Relaxed structures: Al0.625Ga0.375As/Al0.25Ga0.75As0.375P0.625 on GaAs(001)

Each layer is strained to the substrate's lattice, and an alloy is one quasirandom cell.

A superlattice of the two layers (Al22As35Ga26P13), relaxed in r2SCAN:
96
Lattice="7.9917 0 0 0 7.9917 0 0 0 33.2097" pbc="T T T"
Al 3.998 0.043 0.712
Al 7.99 0.004 0.738
Ga 3.997 3.962 0.744
Al 7.99 3.991 0.772
As 2.006 0.007 2.142
As 5.986 0.006 2.143
As 2.004 3.99 2.17
As 5.987 3.99 2.17
Al 1.999 1.994 3.575
Al 5.992 1.993 3.574
Al 2.007 5.999 3.561
Al 5.984 5.998 3.562
As 3.997 1.994 4.983
As 7.99 1.993 4.98
As 3.996 5.998 4.981
As 7.991 5.998 4.965
Ga 3.997 0 6.4
Ga 0 3.999 6.388
Ga 3.996 3.996 6.393
Al 0.002 7.988 6.39
As 1.997 3.997 7.805
As 5.994 3.997 7.805
As 1.996 7.991 7.805
As 5.998 7.99 7.804
Al 1.998 1.997 9.21
Ga 5.992 1.997 9.217
Al 1.998 5.994 9.211
Ga 5.992 5.994 9.218
As 0.004 1.994 10.626
As 3.992 1.993 10.629
As 0.004 5.998 10.627
As 3.992 5.999 10.628
Al 7.989 0 12.044
Ga 3.998 3.997 12.034
Al 7.988 3.995 12.026
Al 4 7.99 12.052
As 1.992 3.998 13.441
As 5.999 3.997 13.444
As 1.996 7.989 13.463
As 5.997 7.99 13.466
Al 2 2.009 14.859
Al 5.992 2.009 14.861
Al 1.991 5.982 14.869
Al 6 5.982 14.87
As 0 2.02 16.266
As 3.995 2.017 16.266
As 3.996 5.973 16.264
As 7.991 5.972 16.288
Ga 3.994 7.988 17.639
Ga 0.001 0.011 17.655
Ga -0.001 3.984 17.735
Ga 3.995 3.997 17.714
As 5.985 0.006 19.046
P 2.007 3.987 19.049
P 5.984 3.987 19.047
As 2.006 0.007 19.051
Al 2.037 2.044 20.424
Ga 5.949 2.044 20.421
Ga 1.998 5.945 20.39
Ga 5.992 5.945 20.39
P 3.994 2.014 21.777
As 7.991 2.01 21.792
As 3.996 5.979 21.793
As 7.99 5.98 21.8
Ga 3.998 0.053 23.135
Al 7.99 0.003 23.186
Ga 3.998 3.944 23.161
Al 7.991 3.991 23.207
P 2.014 0.015 24.481
P 5.977 0.014 24.479
P 2.013 3.981 24.486
P 5.978 3.982 24.484
Al 2.006 2.003 25.815
Ga 5.988 2.003 25.819
Ga 2.052 5.989 25.773
Ga 5.939 5.989 25.772
P 0.001 2.012 27.122
P 3.997 2.01 27.128
P 3.997 5.982 27.13
As 7.99 5.983 27.129
Ga 3.997 0.001 28.409
Ga 0.001 0.054 28.454
Ga 7.99 3.944 28.514
Ga 3.998 3.994 28.47
As 2.016 0.017 29.831
As 5.979 0.013 29.828
P 2.014 3.978 29.815
P 5.98 3.979 29.816
Ga 2 5.94 31.148
Ga 5.937 2.049 31.204
Al 2.054 2.051 31.206
Ga 5.993 5.939 31.151
As 0.002 2.015 32.557
P 3.996 2.019 32.58
As 0.001 5.976 32.563
As 3.996 5.98 32.563
